Relaxed point defects in TeMg3O6 (R3)

Each is one defect in a periodic cell, named by the atoms that it adds and removes. Nearby atoms may have rearranged, and its site needn't be the most stable one. Unless it was free, the lattice is the bulk crystal's, which may come from another functional.

F in place of one O atom (FMg24O47Te8, charge -1), loosely relaxed in r2SCAN:
80
Lattice="-5.1459 -8.913 0 -10.2918 0 0 -5.1459 -2.971 -9.2269" pbc="T T T"
Te -7.721 -7.418 -9.213
O -10.959 -10.398 -8.257
O -8.671 -8.79 -8.274
O -11.217 -7.596 -8.254
O -13.557 -5.922 -8.287
O -11.229 -4.324 -8.26
O -6.079 -4.327 -8.268
O -13.782 -3.136 -8.257
O -8.596 -3.087 -8.334
O -16.117 -10.383 -8.249
O -13.828 -8.772 -8.246
O -16.367 -7.586 -8.242
O -8.418 -5.912 -8.24
Mg -18.007 -10.4 -7.455
Mg -12.853 -10.384 -7.468
Mg -15.414 -5.957 -7.459
Mg -10.316 -5.983 -7.376
Mg -7.624 -4.433 -6.86
Mg -15.444 -8.919 -6.755
Mg -10.27 -8.9 -6.757
Mg -12.854 -4.467 -6.757
F -9.452 -4.338 -6.208
O -14.369 -10.386 -5.866
O -9.221 -10.378 -5.868
O -17.251 -9.102 -5.872
O -12.094 -9.136 -5.875
O -9.512 -7.272 -5.931
O -14.702 -7.249 -5.885
O -11.833 -5.932 -5.945
O -6.633 -5.899 -5.866
O -14.665 -4.653 -5.869
O -12.144 -2.777 -5.874
O -6.976 -2.801 -5.881
Mg -12.845 -7.419 -5.105
Mg -5.14 -2.972 -5.061
Mg -7.732 -7.403 -5.047
Mg -10.331 -2.974 -5.008
Te -7.722 -10.384 -4.623
Te -15.421 -5.947 -4.624
Te -7.723 -1.505 -4.632
Te -10.307 -5.986 -4.455
O -13.562 -8.929 -3.655
O -6.02 -7.319 -3.66
O -8.665 -2.875 -3.676
O -11.223 -1.564 -3.657
O -8.417 -8.913 -3.634
O -11.328 -7.404 -3.603
O -13.778 -6.091 -3.65
O -5.805 -4.445 -3.634
O -3.552 -2.803 -3.638
O -6.086 -1.663 -3.644
O -8.42 -6.208 -3.524
O -11.113 -4.2 -3.547
Mg -15.413 -8.914 -2.849
Mg -10.293 -8.95 -2.836
Mg -7.699 -4.503 -2.84
Mg -12.899 -4.418 -2.831
Mg -12.849 -7.429 -2.167
Mg -5.153 -2.979 -2.159
Mg -7.692 -7.431 -2.145
Mg -10.327 -2.988 -2.15
O -6.619 -8.889 -1.251
O -9.534 -7.633 -1.255
O -6.942 -3.189 -1.254
O -9.557 -1.32 -1.255
O -4.431 -1.317 -1.258
O -11.801 -8.897 -1.228
O -14.644 -7.634 -1.249
O -12.142 -5.756 -1.236
O -6.966 -5.787 -1.199
O -9.209 -4.441 -1.242
O -4.073 -4.417 -1.235
O -12.103 -3.146 -1.187
Mg -2.583 -1.467 -0.474
Mg -10.293 -5.942 -0.445
Mg -5.126 -5.946 -0.437
Mg -7.71 -1.503 -0.448
Te -10.289 -8.912 -0.006
Te -7.712 -4.467 -0.001
Te -10.27 -0.004 -0.013

F in place of one O atom (FMg24O47Te8, atomic moments summing to 0.9 μB), loosely relaxed in r2SCAN:
80
Lattice="-5.1459 -8.913 0 -10.2918 0 0 -5.1459 -2.971 -9.2269" pbc="T T T"
Te -7.717 -7.419 -9.223
Te -10.282 -2.973 -9.224
O -16.115 -10.382 -8.251
O -10.963 -10.392 -8.258
O -13.824 -8.77 -8.25
O -8.671 -8.775 -8.26
O -16.364 -7.585 -8.252
O -13.539 -5.926 -8.26
O -6.08 -4.329 -8.274
O -13.782 -3.132 -8.257
O -8.605 -3.102 -8.306
O -11.218 -7.597 -8.249
O -8.406 -5.914 -8.248
O -11.224 -4.32 -8.239
Mg -18.006 -10.398 -7.459
Mg -12.853 -10.384 -7.467
Mg -15.415 -5.954 -7.463
Mg -10.304 -5.975 -7.435
Mg -7.617 -4.426 -6.862
Mg -15.441 -8.916 -6.768
Mg -10.277 -8.906 -6.768
Mg -12.858 -4.453 -6.764
F -9.441 -4.416 -6.11
O -14.364 -10.375 -5.871
O -9.218 -10.367 -5.863
O -17.242 -9.105 -5.864
O -12.086 -9.121 -5.864
O -14.717 -7.247 -5.878
O -9.534 -7.225 -5.895
O -11.786 -5.912 -5.886
O -6.642 -5.891 -5.863
O -14.659 -4.654 -5.865
O -12.139 -2.786 -5.865
O -6.977 -2.793 -5.878
Mg -12.88 -7.435 -5.092
Mg -7.711 -7.408 -5.061
Mg -5.139 -2.969 -5.065
Mg -10.314 -2.945 -5.032
Te -7.72 -10.387 -4.622
Te -15.431 -5.937 -4.624
Te -7.724 -1.5 -4.631
Te -10.334 -6.023 -4.479
O -13.561 -8.918 -3.652
O -6.068 -7.294 -3.652
O -13.781 -6.098 -3.654
O -8.675 -2.865 -3.674
O -8.414 -8.896 -3.642
O -11.31 -7.392 -3.602
O -8.534 -6.151 -3.577
O -5.813 -4.439 -3.635
O -11.036 -4.323 -3.605
O -3.539 -2.812 -3.64
O -6.086 -1.661 -3.642
O -11.225 -1.612 -3.644
Mg -15.429 -8.912 -2.851
Mg -10.287 -8.968 -2.821
Mg -7.7 -4.469 -2.837
Mg -12.892 -4.435 -2.836
Mg -5.149 -2.981 -2.155
Mg -12.863 -7.441 -2.149
Mg -7.706 -7.429 -2.147
Mg -10.3 -2.977 -2.148
O -6.625 -8.886 -1.255
O -9.529 -7.635 -1.255
O -9.554 -1.315 -1.253
O -4.427 -1.319 -1.252
O -11.79 -8.897 -1.226
O -14.652 -7.632 -1.249
O -12.14 -5.763 -1.246
O -6.98 -5.777 -1.225
O -9.211 -4.433 -1.242
O -4.07 -4.424 -1.24
O -12.096 -3.165 -1.231
O -6.941 -3.182 -1.248
Mg -2.572 -1.477 -0.483
Mg -10.291 -5.943 -0.445
Mg -5.135 -5.946 -0.446
Mg -7.709 -1.497 -0.444
Te -7.712 -4.463 -0.002
Te -10.275 -0.003 -0.012
